Relaxed structures: Pnnm CuSe2(010) on F-43m BP(110)

3 cells of CuSe2(010) on 4 of BP(110), with [101] along [1-10]; the film is strained by +4.4% and −1.1% in the plane and −2.0% along its normal. The learned potential PET-MAD placed the film on the substrate, for up to three pairs of terminations. DFT then relaxed up to 6 Å on each side of the interface, with the rest of the substrate held and the rest of the film rigid, and the same atoms of each slab alone.

The interface (56 B, 12 Cu, 56 P and 24 Se atoms), relaxed in r2SCAN+rVV10:
148
Lattice="6.4021 0 0 0 9.0539 0 0 0 48" pbc="T T F"
P 0.001 1.087 7.387
P 3.201 1.087 7.387
P 0.001 5.614 7.387
P 3.201 5.614 7.387
B 1.602 2.029 7.858
B 4.803 2.029 7.858
B 1.602 6.556 7.858
B 4.803 6.556 7.858
B 0 0.004 9.105
B 3.201 0.004 9.105
P 1.601 3.427 9.128
P 4.802 3.427 9.128
B 0 4.531 9.105
B 3.201 4.531 9.105
P 1.601 7.954 9.128
P 4.802 7.954 9.128
P 0.001 1.128 10.726
P 3.202 1.128 10.726
B 1.602 2.262 10.739
B 4.803 2.262 10.739
P 0.001 5.655 10.726
P 3.202 5.655 10.726
B 1.602 6.789 10.739
B 4.803 6.789 10.739
B 0 0 12.332
B 3.201 0 12.332
P 1.601 3.395 12.332
P 4.802 3.395 12.332
B 0 4.527 12.332
B 3.201 4.527 12.332
P 1.601 7.922 12.332
P 4.802 7.922 12.332
P 0 1.132 13.932
P 3.201 1.132 13.932
B 1.601 2.264 13.932
B 4.802 2.264 13.932
P 0 5.659 13.932
P 3.201 5.659 13.932
B 1.601 6.79 13.932
B 4.802 6.79 13.932
B 0 0 15.533
B 3.201 0 15.533
P 1.601 3.395 15.533
P 4.802 3.395 15.533
B 0 4.527 15.533
B 3.201 4.527 15.533
P 1.601 7.922 15.533
P 4.802 7.922 15.533
P 0 1.132 17.133
P 3.201 1.132 17.133
B 1.601 2.264 17.133
B 4.802 2.264 17.133
P 0 5.659 17.133
P 3.201 5.659 17.133
B 1.601 6.79 17.133
B 4.802 6.79 17.133
B 0 0 18.734
B 3.201 0 18.734
P 1.601 3.395 18.734
P 4.802 3.395 18.734
B 0 4.527 18.734
B 3.201 4.527 18.734
P 1.601 7.922 18.734
P 4.802 7.922 18.734
P 0 1.132 20.334
P 3.201 1.132 20.334
B 1.601 2.264 20.334
B 4.802 2.264 20.334
P 0 5.659 20.334
P 3.201 5.659 20.334
B 1.601 6.79 20.334
B 4.802 6.79 20.334
B 0 0 21.935
B 3.201 0 21.935
P 1.601 3.395 21.935
P 4.802 3.395 21.935
B 0 4.527 21.935
B 3.201 4.527 21.935
P 1.601 7.922 21.935
P 4.802 7.922 21.935
P 0 1.139 23.547
P 3.2 1.138 23.547
B 1.601 2.259 23.545
B 4.802 2.259 23.542
P 0.001 5.652 23.536
P 3.2 5.654 23.529
B 1.597 6.798 23.53
B 4.802 6.796 23.525
B 0.015 4.487 25.122
B 3.201 4.484 25.105
P 1.589 7.971 25.111
P 4.796 7.961 25.104
B 3.196 0.039 25.171
B 6.39 0.044 25.174
P 1.607 3.351 25.177
P 4.808 3.368 25.16
P 3.186 5.69 26.609
B 1.61 6.782 26.625
B 4.816 6.757 26.589
P 6.394 5.665 26.662
B 4.773 2.277 26.84
P 0.006 1.131 26.871
P 3.213 1.11 26.875
B 1.592 2.267 26.866
B 3.009 4.68 28.22
P 1.781 7.861 28.212
P 4.665 3.63 28.314
B 6.291 4.661 28.301
P 4.922 7.696 28.253
B 0.109 8.835 28.348
B 3.376 8.895 28.398
P 1.483 3.495 28.462
Se 2.179 6.036 29.793
Cu 5.484 6.035 29.818
Cu 3.715 0.309 30.442
Se 4.35 2.766 30.39
Se 6.268 9.006 30.364
Cu 1.783 3.258 30.77
Se 3.765 6.97 31.331
Se 6.017 4.291 31.401
Se 1.644 0.998 31.527
Se 4.745 1.037 33.115
Se 2.636 4.102 33.078
Se 0.494 7.056 33.11
Cu 0.776 0.492 33.837
Cu 5.056 3.534 33.81
Cu 2.903 6.557 33.826
Se 1.096 2.996 34.478
Se 5.357 6.013 34.52
Se 3.228 9.021 34.531
Se 4.287 2.984 36.159
Se 2.153 6.002 36.159
Se 0.019 9.02 36.159
Cu 4.007 0.517 36.901
Cu 1.873 3.535 36.901
Cu 6.141 6.553 36.901
Se 1.58 1.069 37.51
Se 5.848 4.087 37.51
Se 3.714 7.105 37.51
Se 4.688 1.002 39.401
Se 2.554 4.02 39.401
Se 0.42 7.038 39.401
Cu 0.801 0.519 39.74
Cu 5.069 3.537 39.74
Cu 2.935 6.555 39.74
Se 0.906 2.857 40.656
Se 5.174 5.875 40.656
Se 3.04 8.893 40.656

The strained slab of Pnnm CuSe2(010) alone (12 Cu and 24 Se atoms), relaxed in r2SCAN+rVV10:
36
Lattice="6.4021 0 0 0 9.0539 0 0 0 24" pbc="T T F"
Se 4.094 2.877 6.711
Se 1.96 5.895 6.71
Se 6.228 8.913 6.71
Cu 4.002 0.547 7.592
Cu 1.867 3.565 7.592
Cu 6.136 6.583 7.592
Se 1.501 1.043 7.93
Se 5.769 4.061 7.931
Se 3.635 7.079 7.93
Se 4.794 1.105 9.842
Se 2.66 4.123 9.842
Se 0.526 7.141 9.842
Cu 0.817 0.553 10.445
Cu 5.085 3.57 10.446
Cu 2.951 6.588 10.446
Se 1.085 3.005 11.165
Se 5.353 6.024 11.165
Se 3.219 9.041 11.165
Se 4.285 3.004 12.822
Se 2.151 6.022 12.822
Se 0.017 9.04 12.822
Cu 4.005 0.538 13.564
Cu 1.871 3.556 13.564
Cu 6.14 6.574 13.564
Se 1.579 1.09 14.173
Se 5.847 4.108 14.173
Se 3.713 7.126 14.173
Se 4.687 1.023 16.064
Se 2.553 4.041 16.064
Se 0.419 7.059 16.064
Cu 0.799 0.54 16.403
Cu 5.067 3.558 16.403
Cu 2.933 6.576 16.403
Se 0.904 2.877 17.319
Se 5.172 5.896 17.319
Se 3.038 8.914 17.319
